Relaxed surfaces of K3Na4Mn12Ga4As12Te4 (P-3m1)

Miller indices refer to the conventional cell with roughly a = 8.4 Å, c = 15.8 Å. A slab's termination, or an adsorbate's site, needn't be the most stable one. Unless it was free, the lattice is the bulk crystal's, which may come from another functional.

A (10-10) slab (24 As, 8 Ga, 6 K, 24 Mn, 8 Na and 8 Te atoms), relaxed in r2SCAN with the first 36 atoms held:
78
Lattice="8.3656 0 0 0 15.916 0 0 0 30.2519" pbc="T T F"
Mn 2.007 5.077 12.622
Mn 6.359 5.077 12.622
Mn 1.968 12.638 12.592
Mn 6.397 12.638 12.592
As 2.104 2.527 12.694
As 6.261 2.527 12.694
As 2.093 10.068 12.68
As 6.272 10.068 12.68
Mn 0 3.391 13.822
Ga 4.183 3.097 13.897
As 0 5.964 13.935
Te 4.183 6.113 13.887
Ga 4.183 10.601 13.895
Mn 0 10.936 13.854
As 0 13.493 13.945
Te 4.183 13.567 13.874
K 2.091 0.059 15.126
K 6.274 0.059 15.126
Na 2.091 8.017 15.126
Na 6.274 8.017 15.126
As 4.183 2.541 16.307
As 4.183 10.07 16.317
Te 0 2.467 16.378
Mn 4.183 5.098 16.398
Ga 0 5.433 16.357
Te 0 9.921 16.365
Mn 4.183 12.644 16.43
Ga 0 12.938 16.355
As 2.09 5.966 17.571
As 6.276 5.966 17.571
Mn 2.176 10.957 17.63
Mn 6.189 10.957 17.63
As 2.079 13.507 17.558
As 6.287 13.507 17.558
Mn 2.215 3.396 17.66
Mn 6.151 3.396 17.66
Na 6.522 8.091 8.138
K 0.041 15.585 8.449
Te 4.163 2.681 8.641
Te 4.147 10.086 8.626
As 8.364 9.911 9.166
As 8.351 2.624 9.304
Mn 8.364 12.3 9.358
Mn 8.363 5.033 9.497
Ga 4.139 5.097 9.649
Ga 4.205 12.568 9.564
As 2.073 13.463 10.142
As 6.236 6.077 10.246
As 6.318 13.501 10.155
Mn 2.068 3.343 10.322
Mn 6.262 3.331 10.308
As 2.087 6.094 10.265
Mn 2.044 10.755 10.263
Mn 6.299 10.79 10.269
K 4.183 0.129 11.19
Na 4.142 8.165 11.361
Na 0.021 8.097 11.6
Na 4.204 7.937 18.652
Na 8.325 7.869 18.891
K 0 15.906 19.061
Mn 2.08 12.703 19.944
Mn 6.251 12.691 19.93
Mn 2.117 5.245 19.983
Mn 6.227 5.279 19.989
As 6.27 9.94 19.987
As 2.053 9.957 20.006
As 2.135 2.534 20.097
As 6.256 2.571 20.109
Ga 8.322 10.937 20.602
Ga 0.022 3.466 20.687
Mn 4.18 11.002 20.755
Mn 4.181 3.735 20.893
As 4.168 13.41 20.948
As 4.182 6.123 21.086
Te 8.329 5.948 21.626
Te 8.346 13.352 21.612
K 4.223 0.449 21.803
Na 2.339 7.943 22.114

A (10-10) slab (24 As, 8 Ga, 6 K, 24 Mn, 8 Na and 8 Te atoms, net moment 0.9 μB), relaxed in r2SCAN with the first 28 atoms held:
78
Lattice="8.3656 0 0 0 15.916 0 0 0 29.0709" pbc="T T F"
Mn 4.183 3.367 12.641
Ga 0 3.073 12.716
Te 0 6.09 12.706
Ga 0 10.577 12.714
Mn 4.183 10.913 12.673
Te 0 13.543 12.693
As 4.183 5.941 12.754
As 4.183 13.469 12.764
K 2.091 0.035 13.945
K 6.274 0.035 13.945
Na 2.091 7.993 13.945
Na 6.274 7.993 13.945
As 0 2.518 15.126
As 0 10.046 15.136
Te 4.183 2.444 15.197
Mn 0 5.074 15.217
Ga 4.183 5.41 15.176
Te 4.183 9.897 15.184
Mn 0 12.62 15.249
Ga 4.183 12.914 15.174
As 2.093 5.943 16.39
As 6.272 5.943 16.39
Mn 2.007 10.934 16.449
Mn 6.359 10.934 16.449
As 2.104 13.483 16.377
As 6.261 13.483 16.377
Mn 1.968 3.372 16.479
Mn 6.397 3.372 16.479
Te 0 2.708 7.478
Te 0 10.086 7.561
Mn 4.183 4.866 8.318
As 4.183 9.963 8.308
Mn 4.183 12.459 8.256
As 4.183 2.355 8.483
Ga 0 5.107 8.475
Ga 0 12.566 8.459
As 2.109 5.99 9.108
As 6.256 5.99 9.108
Mn 2.093 10.826 9.142
Mn 6.273 10.826 9.142
As 2.094 13.509 9.058
As 6.272 13.509 9.058
Mn 2.075 3.281 9.178
Mn 6.291 3.281 9.178
K 0 0.11 9.902
Na 0 8.104 10.098
Na 4.183 7.941 10.422
Mn 2.222 12.599 11.426
Mn 6.143 12.599 11.426
As 2.071 2.466 11.546
As 6.294 2.466 11.546
Mn 2.179 5.025 11.469
Mn 6.187 5.025 11.469
As 2.085 10.018 11.527
As 6.281 10.018 11.527
Na 0 7.985 17.421
K 4.183 15.815 17.646
Na 4.183 7.893 17.656
Mn 2.036 5.191 18.792
Mn 6.33 5.191 18.792
As 2.075 9.97 18.84
As 6.29 9.97 18.84
Ga 4.183 11.205 18.76
Mn 2.126 12.728 18.796
Mn 6.239 12.728 18.796
As 2.048 2.491 18.93
As 6.318 2.491 18.93
Ga 4.183 3.375 19.479
Mn 0 11.099 19.608
Mn 0 3.601 19.846
As 0 13.487 19.875
As 0 6.008 20.004
Te 4.183 5.848 20.521
Te 4.183 13.54 20.524
Na 1.928 7.934 20.793
Na 6.437 7.934 20.793
K 1.873 15.822 20.958
K 6.493 15.822 20.958

A (01-12) slab (24 As, 8 Ga, 6 K, 24 Mn, 8 Na and 8 Te atoms, net moment 1.1 μB), relaxed in r2SCAN with the first 23 atoms held:
78
Lattice="8.3656 0 0 0 21.6951 0 0 0 26.4161" pbc="T T F"
Te 4.183 9.86 11.223
As 0 9.854 11.325
As 2.079 17.642 12.442
As 6.287 17.642 12.442
As 2.093 6.478 12.714
As 6.272 6.478 12.714
Mn 4.183 19.041 12.687
Ga 0 18.875 12.942
Mn 0 7.912 12.99
Ga 4.183 0.565 13.169
Na 0 4.129 13.208
Na 4.183 4.129 13.208
Ga 4.183 7.692 13.247
K 0 14.976 13.208
Mn 0 0.346 13.426
Ga 0 11.077 13.475
As 2.093 1.78 13.702
As 6.272 1.78 13.702
Mn 4.183 10.912 13.729
As 2.079 12.311 13.974
As 6.287 12.311 13.974
As 0 20.098 15.091
Te 4.183 20.092 15.193
K 4.183 9.481 7.676
As 2.147 18.462 8.302
As 6.218 18.462 8.302
Mn 4.183 17.051 8.417
As 2.042 7.232 8.549
As 6.324 7.232 8.549
Ga 0 17.536 8.5
Mn 0 5.766 8.576
Ga 4.183 6.202 8.789
Te 0 14.961 9.53
Te 4.183 3.754 9.783
As 0 3.905 10.144
As 4.183 15.19 10.086
Mn 2.145 16.558 10.191
Mn 6.221 16.558 10.191
Mn 2.001 5.346 10.454
Mn 6.364 5.346 10.454
Na 1.985 1.659 10.629
Na 6.381 1.659 10.629
Mn 2.224 19.467 10.63
Mn 6.141 19.467 10.63
K 2.149 12.576 10.702
K 6.216 12.576 10.702
Mn 1.953 8.28 10.9
Mn 6.412 8.28 10.9
Te 0 21.014 10.867
As 4.183 21.037 11.022
As 4.183 8.954 15.399
Mn 1.971 21.654 15.502
Mn 6.394 21.654 15.502
Te 0 8.81 15.606
Na 1.989 6.39 15.676
Na 6.376 6.39 15.676
Mn 2.164 10.507 15.745
Mn 6.202 10.507 15.745
K 2.164 17.504 15.929
K 6.201 17.504 15.929
Mn 2.009 2.85 15.994
Mn 6.357 2.85 15.994
Mn 2.241 13.444 16.218
Mn 6.124 13.444 16.218
As 0 4.317 16.317
Te 4.183 4.443 16.695
As 4.183 14.899 16.707
Te 0 14.965 16.981
Ga 4.183 1.844 17.67
As 2.013 0.938 17.845
As 6.352 0.938 17.845
Mn 0 2.424 17.868
Ga 0 12.567 17.955
Na 4.183 9.435 18.219
As 2.132 11.51 18.171
As 6.233 11.51 18.171
Mn 4.183 13.009 18.19
Na 0 9.53 18.551

A (0001) slab (24 As, 8 Ga, 6 K, 24 Mn, 8 Na and 8 Te atoms), relaxed in r2SCAN:
78
Lattice="8.3656 0 0 0 14.692 0 0 0 31.4759" pbc="T T F"
K 1.883 4.014 8.113
K 4.117 14.539 8.141
K 6.201 10.798 8.151
Te 4.241 2.5 10.016
Te 0.113 9.684 10.145
As 0.008 2.497 10.233
As 6.264 13.388 10.202
As 6.252 6.148 10.302
As 4.193 9.79 10.343
As 2.068 13.448 10.258
As 2.058 6.128 10.376
Ga 8.296 4.922 10.829
Ga 4.133 12.205 10.839
Mn 6.394 1.128 11.024
Mn 2.043 1.19 11.071
Mn 0.007 12.233 11.084
Mn 4.184 4.969 11.151
Mn 2.242 8.467 11.196
Mn 6.237 8.505 11.172
Mn 0.006 2.386 12.773
Mn 6.185 6.178 12.843
Mn 1.977 13.535 12.792
Mn 6.369 13.495 12.759
Mn 2.193 6.161 12.896
Mn 4.215 9.698 12.889
Ga 4.191 2.431 13.138
Ga 0.028 9.764 13.115
As 2.102 1.231 13.648
As 6.273 1.2 13.603
As 4.202 4.828 13.725
As 6.32 8.558 13.744
As 8.363 12.189 13.665
Te 8.359 4.876 13.849
As 2.104 8.561 13.757
Te 4.177 12.256 13.793
Na 6.283 3.64 15.74
Na 2.1 3.654 15.736
Na 2.096 10.993 15.746
Na 6.28 10.994 15.73
Na 0.01 14.66 15.689
Na 4.197 14.676 15.714
Na 0.014 7.311 15.762
Na 4.193 7.326 15.786
Te 4.176 2.419 17.627
Te 8.36 9.731 17.683
As 2.138 13.429 17.732
As 6.287 13.426 17.718
As 0.019 2.467 17.751
As 6.285 6.064 17.827
As 4.18 9.798 17.811
As 2.09 6.095 17.872
Ga 0.008 4.864 18.337
Ga 4.211 12.223 18.361
Mn 2.002 1.117 18.633
Mn 6.376 1.134 18.58
Mn 0.032 12.289 18.587
Mn 4.188 4.91 18.702
Mn 2.187 8.492 18.717
Mn 6.16 8.452 18.684
Mn 0.001 2.326 20.325
Mn 2.054 13.482 20.304
Mn 6.425 13.519 20.28
Mn 6.226 6.105 20.405
Mn 4.19 9.754 20.392
Mn 2.21 6.166 20.451
Ga 4.113 2.373 20.647
Ga 8.316 9.781 20.637
As 6.241 1.167 21.099
As 0.011 12.197 21.133
As 2.07 1.147 21.174
As 4.191 4.799 21.243
As 6.251 8.539 21.218
As 2.081 8.599 21.274
Te 4.296 12.303 21.331
Te 0.058 4.795 21.46
K 8.3 7.449 23.335
K 2.018 11.188 23.324
K 6.064 3.28 23.363

A (10-12) slab (24 As, 8 Ga, 6 K, 24 Mn, 8 Na and 8 Te atoms, net moment 3.6 μB), relaxed in r2SCAN with the first 27 atoms held:
78
Lattice="8.3656 0 0 0 21.6256 0 0 0 27.3085" pbc="T T F"
Ga 0 11.059 11.77
Mn 4.183 11.332 11.968
Ga 4.183 0.577 12.08
Mn 0 0.844 12.225
Mn 2.215 13.439 12.198
Mn 6.151 13.439 12.198
Mn 2.007 2.897 12.489
Mn 6.359 2.897 12.489
Te 4.183 8.881 13.12
As 0 9.023 13.186
Te 0 20.055 13.473
As 4.183 20.158 13.471
Na 0 5.839 13.621
Na 4.183 5.839 13.621
K 0 16.652 13.621
As 4.183 13.147 13.771
Te 0 13.249 13.769
As 0 2.656 14.056
Te 4.183 2.798 14.122
Mn 2.007 8.782 14.753
Mn 6.359 8.782 14.753
Mn 0 10.835 15.018
Mn 2.215 19.866 15.044
Mn 6.151 19.866 15.044
Ga 4.183 11.102 15.162
Mn 4.183 0.347 15.274
Ga 0 0.62 15.472
Te 4.183 3.779 7.907
K 4.183 0.142 8.068
As 4.183 14.017 8.105
Te 4.183 18.352 8.313
As 0 2.939 8.414
Mn 2.183 13.679 9.454
Mn 6.183 13.679 9.454
Mn 4.183 16.04 9.465
Mn 2.1 3.111 9.559
Mn 6.265 3.111 9.559
Mn 0 4.785 10.07
Ga 0 14.94 10.142
Ga 4.183 4.911 10.241
As 2.084 11.436 10.536
As 6.282 11.436 10.536
As 2.114 0.958 10.818
As 6.252 0.958 10.818
K 2.15 19.11 10.889
K 6.215 19.11 10.889
Na 1.985 8.433 11.037
Na 6.38 8.433 11.037
As 2.144 15.713 11.021
As 6.222 15.713 11.021
As 2.089 5.253 11.33
As 6.277 5.253 11.33
As 2.062 6.482 15.92
As 6.303 6.482 15.92
As 2.091 17.541 16.207
As 6.274 17.541 16.207
K 2.185 14.065 16.29
K 6.181 14.065 16.29
Na 1.872 3.431 16.357
Na 6.494 3.431 16.357
As 2.101 10.699 16.439
As 6.264 10.699 16.439
As 2.083 0.196 16.699
As 6.283 0.196 16.699
Ga 4.183 7.346 16.795
Ga 0 17.941 17.296
Mn 1.876 8.448 17.498
Mn 6.489 8.448 17.498
Mn 4.183 17.852 17.531
Mn 0 6.217 17.579
Mn 2.135 19.626 17.981
Mn 6.231 19.626 17.981
Te 0 3.816 18.72
Na 4.183 0.675 18.783
Na 0 0.794 18.823
As 0 8.505 18.96
As 4.183 19.491 19.329
Te 0 19.171 19.63
